Relaxed structures: P63/mmc YSF(0001) on P63/mmc WS2(0001)

4 cells of YSF(0001) on 7 of WS2(0001), with [1-210] along [5-4-10]; the film is strained by +4.1% and +4.1% in the plane and −2.3% along its normal. The learned potential PET-MAD placed the film on the substrate, for up to three pairs of terminations. DFT then relaxed up to 6 Å on each side of the interface, with the rest of the substrate held and the rest of the film rigid, and the same atoms of each slab alone.

The interface (24 F, 80 S, 28 W and 24 Y atoms), relaxed in r2SCAN+rVV10:
156
Lattice="-1.5837 8.2292 0 -6.3348 -5.4861 0 0 0 64" pbc="T T F"
S -6.334 -1.83 7.497
S -3.166 -1.83 7.497
S -4.75 0.913 7.497
S -1.583 0.913 7.497
S -6.334 3.656 7.497
S -3.166 3.656 7.497
S -1.583 6.4 7.497
W -6.335 -3.659 9.059
W -4.752 -0.916 9.059
W -1.584 -0.916 9.059
W -6.335 1.827 9.059
W -3.168 1.827 9.059
W -4.752 4.57 9.059
W -1.584 4.57 9.059
S -6.335 -1.829 10.621
S -3.167 -1.829 10.621
S -4.751 0.914 10.621
S -1.584 0.914 10.621
S -6.335 3.657 10.621
S -3.167 3.657 10.621
S -1.584 6.4 10.621
S -6.335 -3.657 13.674
S -4.751 -0.914 13.674
S -1.584 -0.914 13.674
S -6.335 1.829 13.674
S -3.167 1.829 13.674
S -4.751 4.572 13.674
S -1.584 4.572 13.674
W -6.335 -1.829 15.235
W -3.167 -1.829 15.235
W -4.751 0.914 15.235
W -1.584 0.914 15.235
W -6.335 3.657 15.235
W -3.167 3.657 15.235
W -1.584 6.401 15.235
S -6.335 -3.657 16.797
S -4.751 -0.914 16.797
S -1.584 -0.914 16.797
S -6.335 1.829 16.797
S -3.167 1.829 16.797
S -4.751 4.572 16.797
S -1.584 4.572 16.797
S -6.335 -1.829 19.883
S -3.167 -1.829 19.883
S -4.751 0.914 19.883
S -1.584 0.914 19.883
S -6.335 3.657 19.883
S -3.167 3.657 19.883
S -1.584 6.401 19.883
W -6.335 -3.657 21.445
W -4.751 -0.914 21.445
W -1.584 -0.914 21.445
W -6.335 1.829 21.445
W -3.167 1.829 21.445
W -4.751 4.572 21.445
W -1.584 4.572 21.445
S -6.335 -1.829 23.007
S -3.167 -1.829 23.007
S -4.751 0.914 23.007
S -1.584 0.914 23.007
S -6.335 3.657 23.007
S -3.167 3.657 23.007
S -1.584 6.401 23.007
S -4.745 -2.732 26.151
S -6.336 0.006 26.16
S -3.162 0.005 26.161
S -7.915 2.739 26.157
S -4.756 2.752 26.158
S -1.581 2.751 26.151
S -3.167 5.49 26.175
W -6.328 -3.656 27.706
W -4.755 -0.906 27.721
W -1.576 -0.905 27.73
W -6.333 1.831 27.727
W -3.168 1.84 27.713
W -4.76 4.576 27.727
W -1.576 4.572 27.726
S -6.326 -5.474 29.29
S -4.764 -2.73 29.275
S -6.335 0.003 29.293
S -3.162 0.016 29.274
S -1.566 2.732 29.27
S -4.752 2.75 29.287
S -3.167 5.485 29.297
F -4.714 0.757 31.777
F -1.876 -0.848 31.936
F -2.707 3.234 31.941
F -5.419 4.763 31.874
Y -2.893 1.069 32.526
Y -3.581 5.217 32.479
S -3.692 -1.214 34.339
S -0.798 1.462 34.411
S -4.479 2.856 34.37
S -1.579 5.572 34.423
Y -4.655 -3.555 35.625
Y -5.445 0.566 35.671
Y -1.448 -0.797 35.901
Y -2.241 3.31 35.908
S -6.13 -1.713 37.099
S -6.931 2.422 37.099
S -3.125 1.005 37.166
S -3.93 5.127 37.152
F -4.628 -3.546 39.849
F -1.46 -0.803 39.849
F -5.419 0.568 39.849
F -2.252 3.311 39.849
Y -6.21 -1.718 39.85
F -3.835 -1.261 39.851
Y -3.043 1.025 39.85
F -0.668 1.483 39.851
Y -7.002 2.397 39.85
F -4.627 2.854 39.851
Y -3.834 5.14 39.85
F -1.46 5.597 39.851
S -6.212 -1.718 42.575
S -3.044 1.026 42.575
S -7.003 2.397 42.575
S -3.836 5.14 42.575
Y -4.628 -3.547 43.934
Y -1.461 -0.804 43.934
Y -5.42 0.568 43.934
Y -2.252 3.311 43.934
S -3.836 -1.262 45.291
S -0.668 1.481 45.291
S -4.628 2.853 45.291
S -1.46 5.596 45.291
F -4.627 -3.546 48.022
F -6.212 -1.717 48.014
Y -3.835 -1.261 48.017
F -1.46 -0.803 48.022
F -5.419 0.568 48.022
F -3.044 1.026 48.014
Y -0.667 1.482 48.017
F -7.003 2.397 48.014
Y -4.627 2.854 48.017
F -2.252 3.311 48.022
F -3.836 5.14 48.014
Y -1.459 5.597 48.017
S -3.835 -1.261 50.742
S -0.668 1.482 50.742
S -4.627 2.854 50.742
S -1.46 5.597 50.742
Y -1.453 -0.818 51.968
Y -2.245 3.296 51.968
Y -4.64 -3.532 52.234
Y -5.432 0.583 52.234
S -6.342 -1.667 53.522
S -2.93 0.994 53.513
S -7.134 2.448 53.522
S -3.722 5.109 53.513
Y -1.308 0.119 55.593
Y -2.1 4.234 55.593
F -1.149 2.23 56.107
F -1.941 6.345 56.107
F -2.845 -0.421 56.7
F -3.636 3.694 56.7

The strained slab of P63/mmc YSF(0001) alone (24 F, 24 S and 24 Y atoms), relaxed in r2SCAN+rVV10:
72
Lattice="-1.5837 8.2292 0 -6.3348 -5.4861 0 0 0 38.4" pbc="T T F"
F -4.482 0.763 6.564
F -5.302 4.874 6.616
F -1.842 -0.89 6.971
F -2.635 3.228 6.971
Y -2.811 1.052 7.558
Y -3.601 5.166 7.559
S -3.675 -1.192 9.401
S -4.465 2.914 9.401
S -0.756 1.49 9.507
S -1.549 5.604 9.509
Y -4.634 -3.518 10.739
Y -5.426 0.597 10.745
Y -1.421 -0.769 10.974
Y -2.213 3.344 10.974
S -6.11 -1.668 12.185
S -3.106 1.043 12.239
S -6.903 2.45 12.185
S -3.899 5.157 12.237
F -4.595 -3.506 14.937
Y -6.177 -1.677 14.938
F -3.802 -1.22 14.939
F -1.427 -0.762 14.937
F -5.387 0.609 14.937
Y -3.01 1.066 14.938
F -0.635 1.523 14.939
Y -6.969 2.437 14.938
F -4.594 2.895 14.939
F -2.219 3.352 14.937
Y -3.802 5.18 14.938
F -1.427 5.638 14.939
S -6.179 -1.677 17.663
S -3.011 1.066 17.663
S -6.971 2.438 17.663
S -3.803 5.181 17.663
Y -4.595 -3.506 19.021
Y -1.428 -0.763 19.021
Y -5.387 0.609 19.021
Y -2.22 3.352 19.021
S -3.803 -1.221 20.379
S -0.636 1.522 20.379
S -4.595 2.893 20.379
S -1.428 5.636 20.379
F -4.595 -3.506 23.109
F -6.179 -1.677 23.102
Y -3.802 -1.22 23.104
F -1.427 -0.763 23.109
F -5.387 0.609 23.109
F -3.011 1.066 23.102
Y -0.635 1.523 23.104
F -6.971 2.438 23.102
Y -4.594 2.894 23.104
F -2.219 3.352 23.109
F -3.803 5.181 23.102
Y -1.427 5.637 23.104
S -3.803 -1.22 25.829
S -0.635 1.523 25.829
S -4.595 2.894 25.829
S -1.427 5.638 25.829
Y -1.42 -0.778 27.055
Y -2.212 3.337 27.055
Y -4.607 -3.491 27.322
Y -5.399 0.623 27.322
S -6.31 -1.626 28.61
S -2.898 1.035 28.6
S -7.102 2.489 28.61
S -3.689 5.15 28.6
Y -1.275 0.16 30.681
Y -2.067 4.274 30.681
F -1.116 2.271 31.194
F -1.908 6.385 31.194
F -2.812 -0.38 31.788
F -3.604 3.735 31.788
